Relaxed surfaces of In3AlSb4 (P-43m)

Miller indices refer to the conventional cell with roughly a = 6.5 Å. A slab's termination, or an adsorbate's site, needn't be the most stable one. Unless it was free, the lattice is the bulk crystal's, which may come from another functional.

A (100) slab with O added as an adsorbate (2 Al, 6 In, 1 O and 8 Sb atoms), relaxed in r2SCAN+rVV10 with the first 11 atoms held:
17
Lattice="6.4271 0 0 0 6.4271 0 0 0 27.1942" pbc="T T F"
In 3.214 0 7.326
Sb 5.207 1.803 7.45
Sb 1.22 4.624 7.45
Al 0 0 9.131
In 3.214 3.214 9.068
Sb 1.588 1.526 10.686
Sb 4.84 4.901 10.686
In 0 3.214 12.286
In 3.214 0 12.408
Sb 4.901 1.588 14.008
Sb 1.526 4.84 14.008
Al 0.104 0.086 15.591
In 3.194 3.2 15.579
O 5.482 6.02 16.868
Sb 2.037 1.151 17.191
In 6.28 2.709 17.556
Sb 4.308 4.703 17.742

A (100) slab with O added as an adsorbate (2 Al, 6 In, 1 O and 8 Sb atoms), relaxed in r2SCAN+rVV10 with the first 11 atoms held:
17
Lattice="6.4271 0 0 0 6.4271 0 0 0 27.1942" pbc="T T F"
In 3.214 0 7.326
Sb 5.207 1.803 7.45
Sb 1.22 4.624 7.45
Al 0 0 9.131
In 3.214 3.214 9.068
Sb 1.588 1.526 10.686
Sb 4.84 4.901 10.686
In 0 3.214 12.286
In 3.214 0 12.408
Sb 4.901 1.588 14.008
Sb 1.526 4.84 14.008
O 6.106 1.222 15.546
In 3.267 3.2 15.662
Al 0.472 6.153 16.067
In 0.25 2.654 17.264
Sb 4.978 4.757 17.406
Sb 2.415 1.02 17.512

A (100) slab with O added as an adsorbate (2 Al, 6 In, 1 O and 8 Sb atoms), relaxed in r2SCAN+rVV10 with the first 11 atoms held:
17
Lattice="6.4271 0 0 0 6.4271 0 0 0 27.1942" pbc="T T F"
In 3.214 0 7.326
Sb 5.207 1.803 7.45
Sb 1.22 4.624 7.45
Al 0 0 9.131
In 3.214 3.214 9.068
Sb 1.588 1.526 10.686
Sb 4.84 4.901 10.686
In 0 3.214 12.286
In 3.214 0 12.408
Sb 4.901 1.588 14.008
Sb 1.526 4.84 14.008
O 1.872 3.631 15.527
Al 0.027 6.412 15.573
In 3.631 2.684 16.238
In 0.515 3.166 17.19
Sb 4.947 4.992 17.372
Sb 1.85 0.797 17.519

A (100) slab with S added as an adsorbate (2 Al, 6 In, 1 S and 8 Sb atoms), relaxed in r2SCAN+rVV10 with the first 11 atoms held:
17
Lattice="6.4271 0 0 0 6.4271 0 0 0 27.1942" pbc="T T F"
In 3.214 0 7.326
Sb 5.207 1.803 7.45
Sb 1.22 4.624 7.45
Al 0 0 9.131
In 3.214 3.214 9.068
Sb 1.588 1.526 10.686
Sb 4.84 4.901 10.686
In 0 3.214 12.286
In 3.214 0 12.408
Sb 4.901 1.588 14.008
Sb 1.526 4.84 14.008
Al 0.068 0.064 15.557
In 3.123 3.115 15.637
Sb 4.328 5.462 16.887
Sb 1.862 1.127 17.334
In 6.212 3.034 17.863
S 5.172 4.825 19.12

A (100) slab (2 Al, 6 In and 8 Sb atoms), relaxed in r2SCAN+rVV10 with the first 11 atoms held:
16
Lattice="6.4271 0 0 0 6.4271 0 0 0 27.1942" pbc="T T F"
In 3.214 0 7.326
Sb 5.207 1.803 7.45
Sb 1.22 4.624 7.45
Al 0 0 9.131
In 3.214 3.214 9.068
Sb 1.588 1.526 10.686
Sb 4.84 4.901 10.686
In 0 3.214 12.286
In 3.214 0 12.408
Sb 4.901 1.588 14.008
Sb 1.526 4.84 14.008
Al 0.003 0.003 15.559
In 3.214 3.215 15.623
Sb 1.797 1.227 17.242
Sb 4.629 5.208 17.235
In 6.424 3.216 17.361
